Relaxed structures: F-43m BeTe(110) on P-4m2 CdZnTe2(100) [zincblende (110)]

4 cells of BeTe(110) on 3 of CdZnTe2(100), with [1-10] along [011]; the film is strained by −2.1% and −3.9% in the plane and +1.9% along its normal. The learned potential PET-MAD placed the film on the substrate, for up to three pairs of terminations. DFT then relaxed up to 6 Å on each side of the interface, with the rest of the substrate held and the rest of the film rigid, and the same atoms of each slab alone.

The interface (40 Be, 15 Cd, 70 Te and 15 Zn atoms), relaxed in r2SCAN+rVV10:
140
Lattice="4.4305 6.3806 0 -8.861 6.3806 0 0 0 56" pbc="T T F"
Te -0.002 1.645 6.861
Te -4.432 8.025 6.861
Te -0.002 8.025 6.861
Zn -2.219 2.778 7.65
Zn -6.649 9.159 7.65
Zn -2.218 9.159 7.65
Cd 0.002 0.088 9.205
Cd -4.429 6.468 9.205
Cd 0.001 6.468 9.205
Te -2.216 4.718 9.374
Te 2.215 4.718 9.374
Te -2.216 11.098 9.374
Te 0 1.727 11.529
Zn -2.215 3.19 11.529
Zn 2.215 3.19 11.529
Te -4.431 8.108 11.529
Te 0 8.108 11.529
Zn -2.215 9.571 11.529
Cd 0 0 13.745
Te -2.215 4.653 13.745
Te 2.215 4.653 13.745
Cd -4.43 6.381 13.745
Cd 0 6.381 13.745
Te -2.215 11.034 13.745
Te 0 1.727 15.96
Zn -2.215 3.19 15.96
Zn 2.215 3.19 15.96
Te -4.431 8.108 15.96
Te 0 8.108 15.96
Zn -2.215 9.571 15.96
Cd 0 0 18.175
Te -2.215 4.653 18.175
Te 2.215 4.653 18.175
Cd -4.43 6.381 18.175
Cd 0 6.381 18.175
Te -2.215 11.034 18.175
Te 0 1.727 20.39
Zn -2.215 3.19 20.39
Zn 2.215 3.19 20.39
Te -4.431 8.108 20.39
Te 0 8.108 20.39
Zn -2.215 9.571 20.39
Te -2.216 4.644 22.59
Te 2.23 4.631 22.623
Cd -8.855 6.384 22.6
Cd -4.433 6.386 22.597
Cd 0.014 6.351 22.564
Te -2.214 11.025 22.605
Te 0.028 1.706 24.844
Zn -2.193 3.185 24.812
Te -4.441 8.124 24.823
Te 0.008 8.112 24.756
Zn -2.204 9.585 24.846
Zn 2.206 3.248 24.915
Cd -4.427 5.92 26.463
Cd -0.01 5.976 26.464
Cd -4.39 12.313 26.58
Te -2.201 4.449 27.074
Te 2.195 4.528 27.202
Te -2.178 10.785 27.16
Te -3.43 2.564 30.485
Te -7.891 5.777 30.533
Te -1.209 5.779 30.532
Te -5.636 8.917 30.496
Be -1.396 3.517 31.143
Be -3.608 9.89 31.134
Be -5.828 6.685 31.169
Be 0.838 6.709 31.166
Be -4.371 3.258 32.65
Be -6.587 9.641 32.647
Be 0.044 0.095 32.683
Be -2.164 6.475 32.673
Te -2.212 8.883 32.747
Te 0.001 2.502 32.752
Te -4.421 5.669 32.756
Te 2.224 5.674 32.76
Te -3.327 2.497 34.74
Te -7.758 5.693 34.749
Te -1.116 5.695 34.749
Te -5.543 8.879 34.739
Be -1.073 3.291 34.782
Be -5.501 6.473 34.781
Be 1.142 6.472 34.782
Be -3.288 9.669 34.779
Be 0.041 0.093 36.792
Te 0.004 2.495 36.79
Be -4.39 3.283 36.792
Be 2.256 3.283 36.792
Te -4.427 5.685 36.79
Te 2.219 5.685 36.79
Be -2.174 6.473 36.792
Te -2.212 8.875 36.79
Te -3.319 2.495 38.824
Be -1.067 3.283 38.826
Te -7.75 5.685 38.824
Te -1.104 5.685 38.824
Be -5.497 6.473 38.826
Be 1.149 6.473 38.826
Te -5.534 8.875 38.824
Be -3.282 9.664 38.826
Be 0.041 0.093 40.859
Te 0.004 2.495 40.858
Be -4.39 3.283 40.859
Be 2.256 3.283 40.859
Te -4.427 5.685 40.858
Te 2.219 5.685 40.858
Be -2.174 6.473 40.859
Te -2.212 8.875 40.858
Te -3.319 2.495 42.892
Be -1.067 3.283 42.893
Te -7.75 5.685 42.892
Te -1.104 5.685 42.892
Be -5.497 6.473 42.893
Be 1.149 6.473 42.893
Te -5.534 8.875 42.892
Be -3.282 9.664 42.893
Be 0.03 0.104 44.892
Te -0.006 2.505 44.93
Be -4.401 3.294 44.892
Be 2.245 3.294 44.892
Te -4.436 5.695 44.93
Te 2.209 5.695 44.93
Be -2.185 6.484 44.892
Te -2.221 8.885 44.93
Te -3.321 2.502 46.91
Te -7.752 5.692 46.91
Te -1.106 5.692 46.91
Te -5.536 8.883 46.91
Be -1.054 3.28 47.022
Be -5.485 6.471 47.022
Be 1.161 6.471 47.022
Be -3.269 9.661 47.022
Be -0.312 0.343 48.491
Be -4.743 3.533 48.491
Be 1.903 3.533 48.491
Be -2.528 6.724 48.491
Te -0.115 2.575 49.166
Te -4.545 5.765 49.166
Te 2.1 5.765 49.166
Te -2.33 8.956 49.166

The strained slab of F-43m BeTe(110) alone (40 Be and 40 Te atoms), relaxed in r2SCAN+rVV10:
80
Lattice="4.4305 6.3806 0 -8.861 6.3806 0 0 0 32" pbc="T T F"
Te -3.434 2.558 6.662
Te -7.864 5.748 6.661
Te -1.219 5.749 6.662
Te -5.649 8.939 6.661
Be -1.402 3.507 7.327
Be -5.832 6.697 7.326
Be 0.813 6.697 7.327
Be -3.617 9.887 7.326
Be -4.378 3.263 8.817
Be -8.808 6.453 8.816
Be -2.163 6.453 8.817
Be -6.593 9.644 8.816
Te 0.004 2.482 8.918
Te -4.426 5.673 8.918
Te 2.22 5.673 8.918
Te -2.211 8.864 8.918
Te -3.327 2.492 10.904
Be -1.07 3.277 10.945
Te -7.757 5.682 10.904
Te -1.112 5.682 10.904
Be -5.501 6.467 10.945
Be 1.145 6.467 10.945
Te -5.543 8.873 10.904
Be -3.286 9.658 10.945
Be 0.042 0.081 12.952
Te 0.005 2.483 12.95
Be -4.388 3.271 12.952
Be 2.257 3.271 12.952
Te -4.426 5.673 12.95
Te 2.22 5.673 12.95
Be -2.173 6.462 12.952
Te -2.21 8.864 12.95
Te -3.318 2.483 14.984
Be -1.065 3.271 14.986
Te -7.748 5.673 14.984
Te -1.103 5.673 14.984
Be -5.496 6.462 14.986
Be 1.15 6.462 14.986
Te -5.533 8.864 14.984
Be -3.281 9.652 14.986
Be 0.042 0.081 17.02
Te 0.005 2.483 17.018
Be -4.388 3.271 17.02
Be 2.257 3.271 17.02
Te -4.426 5.673 17.018
Te 2.22 5.673 17.018
Be -2.173 6.462 17.02
Te -2.21 8.864 17.018
Te -3.318 2.483 19.052
Be -1.065 3.271 19.053
Te -7.748 5.673 19.052
Te -1.103 5.673 19.052
Be -5.496 6.462 19.053
Be 1.15 6.462 19.053
Te -5.533 8.864 19.052
Be -3.281 9.652 19.053
Be 0.031 0.092 21.052
Te -0.005 2.493 21.09
Be -4.399 3.282 21.052
Be 2.247 3.282 21.052
Te -4.435 5.683 21.09
Te 2.211 5.683 21.09
Be -2.184 6.473 21.052
Te -2.22 8.873 21.09
Te -3.32 2.49 23.07
Te -7.75 5.681 23.07
Te -1.104 5.681 23.07
Te -5.535 8.871 23.07
Be -1.053 3.268 23.182
Be -5.483 6.459 23.182
Be 1.163 6.459 23.182
Be -3.268 9.649 23.182
Be -0.311 0.331 24.651
Be -4.742 3.522 24.651
Be 1.904 3.522 24.651
Be -2.526 6.712 24.651
Te -0.113 2.563 25.326
Te -4.544 5.754 25.326
Te 2.102 5.754 25.326
Te -2.329 8.944 25.326

The interface (40 Be, 15 Cd, 70 Te and 15 Zn atoms), relaxed in r2SCAN+rVV10:
140
Lattice="4.4305 6.3806 0 -8.861 6.3806 0 0 0 56" pbc="T T F"
Te -2.219 4.465 6.797
Te 2.211 4.465 6.797
Te -2.219 10.846 6.797
Cd -4.434 5.92 7.516
Cd -0.004 5.92 7.516
Cd -4.434 12.3 7.516
Zn -2.218 3.23 9.103
Zn 2.213 3.23 9.103
Zn -2.218 9.61 9.103
Te -0.003 1.747 9.162
Te -4.434 8.128 9.162
Te -0.003 8.128 9.162
Cd 0 0 11.366
Te -2.215 4.653 11.366
Te 2.215 4.653 11.366
Cd -4.43 6.381 11.366
Cd 0 6.381 11.366
Te -2.215 11.034 11.366
Te 0 1.727 13.581
Zn -2.215 3.19 13.581
Zn 2.215 3.19 13.581
Te -4.431 8.108 13.581
Te 0 8.108 13.581
Zn -2.215 9.571 13.581
Cd 0 0 15.797
Te -2.215 4.653 15.797
Te 2.215 4.653 15.797
Cd -4.43 6.381 15.797
Cd 0 6.381 15.797
Te -2.215 11.034 15.797
Te 0 1.727 18.012
Zn -2.215 3.19 18.012
Zn 2.215 3.19 18.012
Te -4.431 8.108 18.012
Te 0 8.108 18.012
Zn -2.215 9.571 18.012
Cd 0 0 20.227
Te -2.215 4.653 20.227
Te 2.215 4.653 20.227
Cd -4.43 6.381 20.227
Cd 0 6.381 20.227
Te -2.215 11.034 20.227
Zn -2.222 3.167 22.396
Zn -6.645 9.552 22.407
Zn -2.225 9.557 22.416
Te -0.002 1.702 22.471
Te -4.437 8.073 22.489
Te -0.005 8.084 22.467
Te -2.235 4.736 24.538
Te 2.231 4.686 24.589
Te -2.23 11.063 24.613
Cd -0.003 0.067 24.796
Cd -4.46 6.448 24.83
Cd 0.015 6.416 24.769
Zn -2.235 2.802 26.243
Zn -2.227 9.115 26.338
Zn -6.638 9.158 26.351
Te -0.036 1.7 27.07
Te 0.022 8.014 27.062
Te -4.441 8.004 27.17
Te -3.675 3.586 30.547
Te -5.89 9.958 30.546
Te -8.086 6.742 30.604
Te -1.469 6.769 30.565
Be -1.638 4.524 31.215
Be -6.045 7.706 31.201
Be 0.577 7.715 31.197
Be -3.849 10.879 31.231
Be -0.184 1.089 32.731
Be -4.612 4.285 32.712
Be 2.027 4.289 32.704
Be -2.395 7.459 32.726
Te -0.233 3.501 32.807
Te -4.66 6.694 32.815
Te 1.978 6.699 32.803
Te -2.441 9.869 32.82
Te -3.563 3.513 34.798
Be -1.306 4.295 34.839
Te -7.996 6.701 34.808
Te -1.346 6.698 34.806
Be -5.741 7.49 34.839
Be 0.908 7.488 34.837
Te -5.783 9.896 34.793
Be -3.524 10.676 34.84
Be -0.196 1.103 36.849
Te -0.233 3.505 36.847
Be -4.626 4.293 36.849
Be 2.019 4.293 36.849
Te -4.663 6.695 36.847
Te 1.982 6.695 36.847
Be -2.411 7.483 36.849
Te -2.448 9.885 36.847
Te -3.556 3.505 38.881
Be -1.303 4.293 38.883
Te -7.986 6.695 38.881
Te -1.341 6.695 38.881
Be -5.734 7.483 38.883
Be 0.912 7.483 38.883
Te -5.771 9.885 38.881
Be -3.519 10.674 38.883
Be -0.196 1.103 40.917
Te -0.233 3.505 40.915
Be -4.626 4.293 40.917
Be 2.019 4.293 40.917
Te -4.663 6.695 40.915
Te 1.982 6.695 40.915
Be -2.411 7.483 40.917
Te -2.448 9.885 40.915
Te -3.556 3.505 42.949
Te -7.986 6.695 42.949
Te -1.341 6.695 42.949
Te -5.771 9.885 42.949
Be -1.303 4.293 42.951
Be -5.734 7.483 42.951
Be 0.912 7.483 42.951
Be -3.519 10.674 42.951
Be -0.207 1.114 44.949
Be -4.637 4.304 44.949
Be 2.009 4.304 44.949
Be -2.422 7.494 44.949
Te -0.243 3.515 44.987
Te -4.673 6.705 44.987
Te 1.973 6.705 44.987
Te -2.458 9.895 44.987
Te -3.558 3.512 46.968
Te -7.988 6.702 46.968
Te -1.342 6.702 46.968
Te -5.773 9.893 46.968
Be -1.291 4.29 47.079
Be -5.721 7.481 47.079
Be 0.924 7.481 47.079
Be -3.506 10.671 47.079
Be -0.549 1.353 48.548
Be -4.98 4.543 48.548
Be 1.666 4.543 48.548
Be -2.764 7.734 48.548
Te -0.351 3.585 49.223
Te -4.782 6.775 49.223
Te 1.864 6.775 49.223
Te -2.567 9.966 49.223
